Relaxed surfaces of La3STe3 (R3c)

Miller indices refer to the conventional cell with roughly a = 13.3 Å, c = 8.1 Å. A slab's termination, or an adsorbate's site, needn't be the most stable one. Unless it was free, the lattice is the bulk crystal's, which may come from another functional.

A (02-21) slab (18 La, 6 S and 18 Te atoms), relaxed in r2SCAN+rVV10 with the first 16 atoms held:
42
Lattice="9.4523 0 0 -0.2198 9.4498 0 0 0 29.807" pbc="T T F"
Te 1.432 2.87 12.544
Te 2.73 6.224 12.54
La 1.776 9.254 13.178
Te 5.203 0.484 13.531
S 8.313 8.509 13.475
La 5.677 6.871 14.038
La 8.15 1.966 14.214
Te 5.089 3.805 14.905
Te 8.412 5.18 14.902
La 2.011 4.297 15.54
S 1.334 1.365 15.837
Te 2.616 7.519 15.892
La 8.991 8.142 16.399
La 4.249 1.05 16.576
Te 7.456 1.386 17.263
Te 5.939 7.483 17.267
Te 5.582 7.707 7.86
Te 0.185 5.121 8.475
La 6.455 4.922 8.76
S 3.734 4.09 9.121
La 2.835 6.836 9.364
La 1.305 2.327 9.506
Te 0.199 8.622 10.084
Te 3.8 0.519 10.189
La 6.548 8.897 10.766
Te 7.598 2.619 10.863
S 6.181 6.024 11.352
La 4.573 3.398 11.775
La 9.039 5.741 11.779
La 6.54 4.46 17.603
S 3.648 3.686 18.099
Te 0.247 4.983 18.144
La 3.138 6.513 19.142
La 1.088 2.076 19.156
Te 3.812 0.366 19.843
Te 0.26 8.289 19.762
La 6.631 8.927 19.923
S 5.864 6.017 20.406
La 4.825 3.322 20.691
La 8.643 5.439 20.989
Te 7.855 2.354 21.15
Te 2.112 4.45 21.631

A (02-21) slab (18 La, 6 S and 18 Te atoms), relaxed in r2SCAN+rVV10 with the first 14 atoms held:
42
Lattice="9.4523 0 0 -0.2198 9.4498 0 0 0 29.1759" pbc="T T F"
La 2.216 0.03 12.544
S 8.533 8.734 12.841
Te 5.423 0.709 12.896
La 5.897 7.096 13.403
La 8.37 2.191 13.579
Te 5.309 4.03 14.271
Te 8.632 5.405 14.267
La 2.231 4.522 14.905
S 1.554 1.59 15.202
Te 2.836 7.744 15.258
La 9.211 8.367 15.765
La 4.469 1.275 15.941
Te 7.676 1.611 16.629
Te 6.159 7.708 16.632
Te 0.453 5.388 7.796
La 6.774 5.165 8.213
S 4.035 4.385 8.44
La 3.082 7.037 8.824
La 1.682 2.623 8.877
Te 4.302 0.71 9.196
Te 0.49 8.932 9.426
Te 7.875 2.956 10.222
La 6.901 9.217 10.317
S 6.384 6.333 10.682
La 4.843 3.666 11.116
La 9.278 5.973 11.121
Te 1.692 3.118 11.949
Te 2.999 6.482 11.871
La 6.79 4.663 17.261
S 3.881 4.068 17.622
Te 0.532 5.22 17.619
La 1.127 2.135 18.358
La 3.329 6.999 18.405
Te 4.03 0.706 19.083
Te 0.343 8.524 19.079
La 6.771 9.14 19.321
S 6.314 6.263 19.826
Te 7.503 2.822 20.125
La 4.455 3.869 20.44
La 9.305 5.489 20.638
Te 1.605 2.877 21.344
Te 2.792 6.462 21.407

A (11-20) slab (12 La, 4 S and 12 Te atoms), relaxed in r2SCAN+rVV10 with the first 10 atoms held:
28
Lattice="7.9933 0 0 2.6644 7.807 0 0 0 29.1569" pbc="T T F"
Te 1.733 3.334 12.179
La 4.654 1.759 12.762
La 0.657 0.475 13.503
Te 4.398 5.29 13.595
Te 7.062 3.086 14.581
Te 8.394 6.99 14.576
Te 3.066 1.387 15.562
La 1.989 4.379 15.654
La 5.986 5.662 16.395
Te 3.066 7.238 16.978
Te 4.214 7.699 7.861
Te 8.478 5.207 8.838
La 4.437 0.217 9.151
La 8.29 2.123 9.674
Te 5.268 3.278 9.912
La 3.304 5.85 10.394
S 6.756 0.145 11.234
S 5.508 7.745 11.424
La 7.202 5.357 12.012
La 5.87 1.454 17.145
S 4.176 3.842 17.733
S 8.089 4.048 17.923
La 1.972 1.946 18.763
Te 6.601 7.182 19.245
La 9.622 6.027 19.483
La 5.769 4.12 20.006
Te 7.146 1.304 20.319
Te 2.881 3.796 21.296

A (21-31) slab (18 La, 6 S and 18 Te atoms), relaxed in r2SCAN+rVV10 with the first 18 atoms held:
42
Lattice="8.2492 0 0 0.2519 13.2088 0 0 0 27.0545" pbc="T T F"
Te 0.531 6.584 11.49
Te 4.786 13.191 11.489
S 7.359 2.24 11.692
Te 3.243 4.236 11.739
Te 1.756 9.867 12.298
Te 5.881 9.864 12.302
La 7.839 12.431 12.578
La 3.791 7.346 12.913
La 0.611 4.024 13.618
S 6.068 5.49 13.628
Te 1.822 0.881 13.672
La 5.081 2.495 13.665
La 7.569 8.032 14.28
La 3.714 11.331 14.425
Te 1.952 6.481 15.361
Te 6.198 13.083 15.362
S 4.777 8.739 15.564
Te 0.661 10.735 15.611
Te 5.869 11.288 7.808
Te 0.166 3.501 8.349
S 1.752 8.568 8.334
Te 4.253 3.075 8.397
La 6.437 0.875 9.046
La 2.325 5.831 8.96
Te 5.031 7.446 9.626
La 7.805 9.506 9.676
La 3.531 10.358 9.679
S 0.78 12.359 9.856
La 1.909 1.657 10.391
La 6.271 4.69 10.547
Te 3.08 3.095 16.454
Te 7.143 3.211 16.532
La 5.051 5.859 16.465
La 0.863 0.462 16.767
La 2.493 8.994 17.448
La 6.245 10.54 17.4
S 3.562 11.854 17.53
Te 7.56 7.636 17.878
La 4.922 1.018 17.993
La 1.114 5.068 17.999
Te 3.542 6.605 19.233
Te 7.627 12.776 19.286

A (01-12) slab (18 La, 6 S and 18 Te atoms), relaxed in r2SCAN+rVV10 with the first 18 atoms held:
42
Lattice="8.2492 0 0 0 13.5222 0 0 0 26.8327" pbc="T T F"
Te 5.947 9.158 11.448
Te 1.822 11.125 11.448
S 7.359 0 11.602
S 3.235 6.761 11.602
La 0.957 8.325 12.831
La 5.081 11.958 12.831
La 6.296 2.305 13.245
La 2.172 4.456 13.245
Te 3.243 0.981 13.341
Te 7.368 5.78 13.341
La 4.736 7.502 14.121
La 0.611 12.781 14.121
Te 3.047 10.139 14.681
Te 7.172 10.144 14.681
Te 0.531 2.397 15.23
Te 4.656 4.364 15.23
S 6.068 0 15.385
S 1.944 6.761 15.385
S 4.463 6.887 8.228
S 0.339 13.396 8.228
Te 0.41 7.998 9.121
Te 4.534 12.285 9.121
La 6.433 1.281 9.274
La 2.309 5.481 9.274
La 3.453 9.135 9.548
La 7.578 11.148 9.548
La 1.952 0.677 10.383
La 6.077 6.084 10.383
Te 4.3 3.312 10.606
Te 0.175 3.449 10.606
La 3.575 1.725 16.553
La 7.7 5.036 16.553
La 0.742 9.646 17.233
La 4.867 10.638 17.233
Te 6.238 7.674 17.279
Te 2.113 12.609 17.279
La 7.661 0.859 17.818
La 3.537 5.902 17.818
Te 5.706 3.227 18.55
Te 1.581 3.534 18.55
Te 2.994 8.725 19.115
Te 7.119 11.559 19.115
